Relaxed point defects in Tb2Ir2Mg (C2/c)

Each is one defect in a periodic cell, named by the atoms that it adds and removes. Nearby atoms may have rearranged, and its site needn't be the most stable one. Unless it was free, the lattice is the bulk crystal's, which may come from another functional.

One Tb vacancy (Ir24Mg12Tb23), relaxed in r2SCAN:
59
Lattice="-10.1847 0 0.3607 7.3243 8.15 -7.9264 7.3243 -8.15 -7.9264" pbc="T T T"
Mg 8.961 0.7 -13.718
Mg 3.963 -1.947 -13.607
Tb 7.225 -1.795 -12.924
Tb 2.219 0.834 -12.747
Ir 7.078 0.882 -11.757
Ir 1.992 -1.84 -11.734
Ir 9.839 -0.857 -11.728
Ir 1.985 3.543 -11.73
Ir 4.753 -3.512 -11.584
Ir 4.767 1.893 -11.485
Tb 9.56 -3.547 -10.716
Tb 9.589 1.859 -10.728
Tb 4.528 4.589 -10.554
Tb 4.498 -0.815 -10.516
Mg 7.882 4.666 -9.909
Mg 7.878 -6.166 -9.765
Mg 7.89 -0.711 -9.839
Mg 2.774 -3.44 -9.718
Mg 2.797 2 -9.687
Tb 6.143 -3.514 -9.02
Tb 6.189 1.887 -9.009
Tb 0.987 -6.298 -8.766
Tb 1.081 -0.835 -8.845
Tb 1.051 4.575 -8.839
Ir 5.797 -6.173 -8.077
Ir 5.914 -0.813 -7.974
Ir 5.933 4.62 -8.017
Ir 0.852 -3.547 -7.85
Ir 0.862 1.857 -7.808
Ir 0.905 7.231 -7.839
Ir 3.548 -7.308 -7.67
Ir 3.604 -1.871 -7.689
Ir 3.623 3.56 -7.663
Ir -1.537 -4.42 -7.571
Ir -1.377 6.131 -7.581
Ir -1.444 0.837 -7.461
Tb 3.385 -4.609 -6.691
Tb 3.397 0.835 -6.653
Tb 3.388 6.27 -6.678
Tb -1.719 -1.88 -6.465
Tb -1.675 3.564 -6.491
Mg 1.654 -2.015 -5.82
Mg 1.678 3.441 -5.793
Mg -3.342 -4.858 -5.68
Mg -3.416 0.732 -5.61
Tb -0.085 -4.682 -5.044
Tb -0.042 0.838 -4.921
Tb -5.119 -1.898 -4.792
Tb -5.114 3.576 -4.809
Ir 2.515 -3.6 -3.852
Ir -0.279 -1.902 -3.943
Ir -0.269 3.58 -3.939
Ir -5.39 0.856 -3.765
Ir 2.485 1.857 -3.744
Ir -2.568 -0.83 -3.602
Tb 2.28 -0.879 -2.814
Tb -2.834 1.909 -2.606
Mg -4.523 -0.719 -1.775
Tb -1.093 -0.798 -1.071
